Relaxed surfaces of WSr4O7 (P21)

Miller indices refer to the conventional cell with roughly a = 5.8 Å, b = 6.0 Å, c = 11.0 Å, beta = 105.3°. A slab's termination, or an adsorbate's site, needn't be the most stable one. Unless it was free, the lattice is the bulk crystal's, which may come from another functional.

A (001) slab (14 O, 8 Sr and 2 W atoms), relaxed in r2SCAN:
24
Lattice="5.9051 0 0 0 6.0665 0 0 0 24.1448" pbc="T T F"
O 0.816 3.383 7.716
O 4.815 0.277 8.141
Sr 4.536 2.742 8.072
Sr 1.242 5.661 8.096
O 3.425 4.406 9.515
O 2.671 0.946 9.66
Sr 1.447 3.009 9.967
W 4.305 6.059 9.961
O 0.05 5.075 10.316
O 5.252 1.663 10.409
O 3.789 5.806 11.804
Sr 1.354 0.316 12.038
Sr 4.44 3.35 12.107
O 2.005 2.772 12.341
O 0.542 4.697 13.736
O 5.744 2.042 13.828
W 1.489 3.025 14.184
Sr 4.347 6.042 14.177
O 3.123 3.979 14.485
O 2.369 1.372 14.63
Sr 4.552 2.627 16.048
O 0.98 3.31 16.004
Sr 1.258 5.775 16.073
O 4.978 0.35 16.429

A (11-1) slab (42 O, 24 Sr and 6 W atoms), relaxed in r2SCAN with the first 24 atoms held:
72
Lattice="8.466 0 0 -2.0207 10.6666 0 0 0 27.1964" pbc="T T F"
O 3.774 3.13 11.851
O 1.758 10.442 11.935
Sr 1.54 1.468 12.069
Sr 5.663 1.5 12.178
Sr -0.989 8.178 12.419
Sr 3.195 8.097 12.531
O 5.15 9.635 12.696
O 1.596 4.296 13.044
O 3.929 5.7 13.018
O 7.903 1.459 13.421
W 3.406 3.9 13.587
Sr 7.676 3.909 13.565
O -1.001 6.272 13.786
O 5.262 3.542 14.067
O -0.964 10.08 14.057
O 2.811 2.174 14.179
Sr 1.403 10.464 14.401
W 5.655 10.47 14.362
O 2.073 8.188 14.619
O 5.832 0.293 14.691
Sr 5.43 6.19 15.002
Sr 1.104 6.1 15.073
O 5.46 8.732 15.246
O 3.08 4.578 15.346
O 7.812 2.275 7.694
O 5.703 9.371 7.99
Sr 5.897 0.698 8.233
Sr 0.941 0.617 8.348
Sr -1.039 7.469 8.541
Sr 3.404 7.582 8.51
O 1.09 8.714 8.52
O -0.482 4.969 8.834
O 5.715 3.234 9.042
O 3.482 0.659 9.149
W 7.592 3.217 9.315
Sr 3.349 3.196 9.383
O 3.213 5.583 9.623
O 1.017 2.798 9.789
O 3.225 9.414 9.988
O 7.255 1.287 10.067
W 1.335 9.672 10.179
Sr 5.549 9.621 10.408
O 6.183 7.317 10.475
O -0.511 10.081 10.471
Sr 1.117 5.35 10.864
Sr 5.306 5.221 11.016
O 1.122 7.934 11.029
O 7.327 3.775 11.144
O -0.526 4.039 15.891
O 8.043 0.618 16.049
Sr 5.944 2.256 16.236
Sr 1.339 2.448 16.263
Sr -0.96 9.055 16.703
Sr 3.667 8.887 16.897
O -0.418 6.659 17.015
O 3.641 2.13 17.3
O 5.854 5.078 17.323
W -0.743 4.732 17.741
Sr 3.532 4.523 17.77
O 1.166 4.647 17.81
O 1.371 9.366 17.841
O 1.672 0.62 17.916
O 5.405 0.404 17.958
O 7.415 2.984 18.244
W 3.533 0.529 18.327
O 3.414 6.831 18.322
O 5.832 8.99 18.347
Sr 7.787 0.609 18.73
Sr 1.151 7.051 18.836
Sr 5.628 6.902 19.139
O -0.819 5.557 19.412
O 3.522 0.791 20.042

A (100) slab (28 O, 16 Sr and 4 W atoms), relaxed in r2SCAN with the first 18 atoms held:
48
Lattice="6.0665 0 0 0 10.8865 0 0 0 27.1866" pbc="T T F"
Sr 3.035 6.011 11.608
O 4.633 9.878 11.684
Sr 0.317 8.048 12.098
O 3.252 1.086 12.799
O 1.051 5.339 12.825
O 2.767 8.127 12.843
W 3.023 10.028 12.776
Sr 5.752 1.062 13.226
O 4.441 5.002 13.375
O 1.408 10.244 13.811
Sr 2.719 3.298 13.961
O 5.8 7.119 14.344
O 0.219 3.274 14.387
W 6.056 5.219 14.411
O 4.084 9.907 14.362
Sr 3.35 7.198 15.089
O 1.599 5.368 15.502
Sr 0.002 9.235 15.578
O 0.426 5.672 7.797
O 4.261 7.223 8.044
Sr 2.794 5.294 8.288
O 0.393 8.792 8.501
W 5.943 7.072 8.798
O 3.606 0.328 8.905
Sr 2.85 9.059 9.17
Sr 5.748 0.073 9.69
O 1.591 6.86 9.826
O 3.362 4.071 10.207
O 5.137 6.704 10.435
Sr 2.678 1.736 10.496
O 0.251 1.969 11.059
Sr 5.708 4.206 11.067
O 1.888 10.077 11.221
O 4.922 5.17 15.966
Sr 2.675 0.155 16.12
O 3.284 2.392 16.128
Sr 5.711 2.624 16.691
O 2.104 8.542 16.752
O 0.329 0.289 16.979
O 4.624 8.387 17.361
Sr 2.714 4.287 17.497
Sr 5.883 6.187 18.016
O 0.573 4.032 18.282
W 2.91 8.174 18.388
O 3.426 6.454 18.686
Sr 5.828 9.952 18.899
O 1.228 8.024 19.143
O 3.46 9.574 19.39

A (101) slab (42 O, 24 Sr and 6 W atoms), relaxed in r2SCAN:
72
Lattice="6.0665 0 0 0 13.7444 0 0 0 28.4329" pbc="T T F"
Sr 0.012 0.341 7.786
O 1.056 8.256 8.28
O 2.18 13.399 8.394
Sr 2.704 6.128 8.499
O 0.242 5.685 8.635
O 4.405 7.808 8.658
Sr 0.346 10.549 8.814
O 4.783 12.678 8.982
O 2.785 10.751 9.05
Sr 2.614 1.998 9.257
O 0.182 1.842 9.433
W 6.004 7.342 9.434
O 3.288 4.154 9.703
W 3.029 12.383 9.836
Sr 5.693 4.066 10.374
O 5.868 9.031 10.51
O 1.656 6.986 10.604
Sr 3.287 8.914 10.768
O 1.348 12.125 10.763
O 3.223 0.414 10.871
O 5.031 6.517 10.954
Sr 5.697 0.187 11.254
O 4.026 11.625 11.283
Sr 3.06 5.409 11.861
Sr 6.012 10.587 12.252
O 1.088 4.134 12.448
O 4.499 3.63 12.763
Sr 0.338 7.193 12.846
Sr 2.727 1.927 12.879
O 0.247 1.677 13.148
O 1.981 9.343 13.062
Sr 2.694 11.921 13.381
O 4.637 8.946 13.493
W 6.054 3.533 13.884
O 2.73 6.871 13.92
O 0.356 11.997 14.076
O 3.389 0.174 14.357
O 5.763 5.3 14.513
W 3.02 8.638 14.548
O 1.603 3.225 14.94
Sr 5.728 0.25 15.052
O 3.28 10.494 15.285
O 5.014 2.829 15.371
Sr 3.371 4.978 15.587
Sr 5.761 10.245 15.554
O 1.466 8.541 15.67
O 4.121 8.038 15.985
Sr 2.979 1.585 16.181
Sr 0.027 6.763 16.572
O 0.993 0.547 17.15
Sr 2.664 11.985 17.178
O 1.998 5.655 17.479
O 0.19 11.757 17.562
O 4.381 0.046 17.669
Sr 0.254 3.258 17.665
O 4.69 5.185 17.829
O 2.835 3.14 17.923
Sr 2.659 8.105 18.059
W 6.062 13.533 18.597
O 0.255 8.017 18.73
W 2.97 4.83 18.999
O 3.216 10.33 19
Sr 5.647 10.173 19.176
O 5.818 1.42 19.383
O 1.749 13.238 19.451
Sr 3.379 1.622 19.619
O 1.371 4.363 19.774
O 3.275 6.486 19.798
Sr 5.737 6.043 19.933
O 5.213 12.517 20.039
O 4.089 3.916 20.153
Sr 3.045 11.831 20.647

A (001) slab (14 O, 8 Sr and 2 W atoms), relaxed in RPBE:
24
Lattice="6.0198 0 0 0 6.1814 0 0 0 24.2726" pbc="T T F"
O 0.833 3.463 7.72
O 4.929 0.3 8.141
Sr 4.665 2.787 8.074
Sr 1.247 5.757 8.095
O 3.521 4.499 9.512
O 2.742 0.951 9.674
Sr 1.505 3.06 9.99
W 4.4 6.172 9.979
O 0.066 5.193 10.337
O 5.344 1.7 10.442
O 3.886 5.902 11.851
Sr 1.411 0.302 12.095
Sr 4.533 3.393 12.177
O 2.057 2.812 12.422
O 0.6 4.791 13.831
O 5.878 2.102 13.936
W 1.543 3.082 14.294
Sr 4.438 6.15 14.283
O 3.202 4.042 14.599
O 2.423 1.408 14.761
O 1.014 3.39 16.131
Sr 4.696 2.667 16.178
Sr 1.278 5.878 16.199
O 5.11 0.372 16.553

A (001) slab with H added as an adsorbate (1 H, 14 O, 8 Sr and 2 W atoms, net moment 0.6 μB), relaxed in RPBE with the first 14 atoms held:
25
Lattice="6.0198 0 0 0 6.1814 0 0 0 24.2726" pbc="T T F"
O 0.833 3.463 6.47
Sr 4.665 2.787 6.824
Sr 1.247 5.757 6.845
O 4.929 0.3 6.891
O 3.521 4.499 8.262
O 2.742 0.951 8.424
Sr 1.505 3.06 8.74
W 4.4 6.172 8.729
O 0.066 5.193 9.087
O 5.344 1.7 9.192
O 3.886 5.902 10.601
Sr 1.411 0.302 10.845
Sr 4.533 3.393 10.927
O 2.057 2.812 11.172
O 0.533 4.778 12.526
O 5.872 2.041 12.683
Sr 4.474 0.007 12.946
W 1.5 3.088 13.039
O 3.125 4.171 13.415
O 2.499 1.468 13.572
O 0.894 3.402 14.836
Sr 4.564 2.788 14.938
Sr 1.473 5.793 14.949
O 5.15 0.349 15.393
H 4.724 6.155 16.189

A (001) slab with H added as an adsorbate (1 H, 14 O, 8 Sr and 2 W atoms, net moment 0.8 μB), relaxed in RPBE with the first 14 atoms held:
25
Lattice="6.0198 0 0 0 6.1814 0 0 0 24.2726" pbc="T T F"
O 0.833 3.463 6.47
Sr 4.665 2.787 6.824
Sr 1.247 5.757 6.845
O 4.929 0.3 6.891
O 3.521 4.499 8.262
O 2.742 0.951 8.424
Sr 1.505 3.06 8.74
W 4.4 6.172 8.729
O 0.066 5.193 9.087
O 5.344 1.7 9.192
O 3.886 5.902 10.601
Sr 1.411 0.302 10.845
Sr 4.533 3.393 10.927
O 2.057 2.812 11.172
O 5.881 2.127 12.664
O 0.591 4.801 12.739
W 1.56 3.127 12.972
Sr 4.442 0.033 13.09
O 3.194 4.127 13.367
O 2.39 1.567 13.729
Sr 4.58 2.737 15.012
O 0.936 3.512 15.171
Sr 1.278 5.997 15.155
O 5.122 0.483 15.308
H 1.468 2.993 15.802
